Relaxed structures: Pm-3m MgAu(110) on Im-3m W(100)

2 cells of MgAu(110) on 3 of W(100), with [001] along [001]; the film is strained by +3.0% and −2.9% in the plane and +0.5% along its normal. The learned potential PET-MAD placed the film on the substrate, for up to three pairs of terminations. DFT then relaxed up to 6 Å on each side of the interface, with the rest of the substrate held and the rest of the film rigid, and the same atoms of each slab alone.

The interface (10 Au, 10 Mg and 24 W atoms), relaxed in r2SCAN+rVV10:
44
Lattice="3.1589 0 0 0 9.4765 0 0 0 35.84" pbc="T T F"
W 1.586 1.579 6.669
W 1.586 4.738 6.669
W 1.586 7.897 6.669
W 0.002 0.001 8.064
W 0.002 3.159 8.064
W 0.002 6.318 8.064
W 1.58 1.579 9.714
W 1.58 4.738 9.714
W 1.58 7.897 9.714
W 0 0 11.258
W 0 3.159 11.258
W 0 6.318 11.258
W 1.579 1.575 12.833
W 1.579 4.746 12.863
W 1.579 7.879 12.86
W 0 3.17 14.396
W 0 6.307 14.438
W 0 9.443 14.389
W 1.579 1.565 15.92
W 1.579 4.719 16.075
W 1.579 7.881 16.071
W 0 0.192 17.49
W 0 2.897 17.526
W 0 6.293 17.494
Mg 1.579 8.348 19.649
Mg 1.579 3.859 19.824
Au 3.158 1.426 19.959
Au 3.158 6.084 20.148
Au 3.158 8.497 22.116
Au 3.158 3.684 22.194
Mg 1.579 1.339 22.251
Mg 1.579 6.095 22.352
Au 3.158 1.333 24.556
Mg 1.579 3.702 24.556
Au 3.158 6.071 24.556
Mg 1.579 8.44 24.556
Mg 1.577 1.334 26.881
Au 3.155 3.701 26.869
Mg 1.577 6.072 26.881
Au 3.155 8.439 26.869
Au 3.158 1.33 29.113
Au 3.158 6.068 29.113
Mg 1.578 3.703 29.221
Mg 1.578 8.441 29.221

The strained slab of Pm-3m MgAu(110) alone (10 Au and 10 Mg atoms), relaxed in r2SCAN+rVV10:
20
Lattice="3.1589 0 0 0 9.4765 0 0 0 22.4" pbc="T T F"
Mg 1.573 3.204 6.53
Mg 1.573 7.943 6.53
Au 3.152 0.835 6.641
Au 3.152 5.573 6.641
Mg 1.573 0.835 8.893
Au 3.152 3.204 8.884
Mg 1.573 5.573 8.893
Au 3.152 7.942 8.884
Au 3.153 0.834 11.2
Mg 1.574 3.203 11.2
Au 3.153 5.572 11.2
Mg 1.574 7.941 11.2
Mg 1.572 0.835 13.526
Au 3.149 3.202 13.513
Mg 1.572 5.573 13.526
Au 3.149 7.94 13.513
Au 3.153 0.831 15.757
Au 3.153 5.569 15.757
Mg 1.573 3.203 15.865
Mg 1.573 7.942 15.865
